Relaxed crystal structures

CuMnP2Se6 (P1), relaxed in r2SCAN+rVV10:
{"group": "P1", "cell": {"a": 6.203, "b": 6.252, "c": 7.515, "alpha": 65.56, "beta": 67.24, "gamma": 61.29}, "sites": [["Cu", "1a", 0, 0, 0], ["Mn", "1a", 0.6779, 0.6387, 0.992], ["P", "1a", 0.2897, 0.2593, 0.159], ["P", "1a", 0.4076, 0.3636, 0.8253], ["Se", "1a", 0.0943, 0.3833, 0.7423], ["Se", "1a", 0.2523, 0.8955, 0.2377], ["Se", "1a", 0.4409, 0.7269, 0.7289], ["Se", "1a", 0.5963, 0.2268, 0.2552], ["Se", "1a", 0.7739, 0.0519, 0.7563], ["Se", "1a", 0.9333, 0.5725, 0.2351]]}
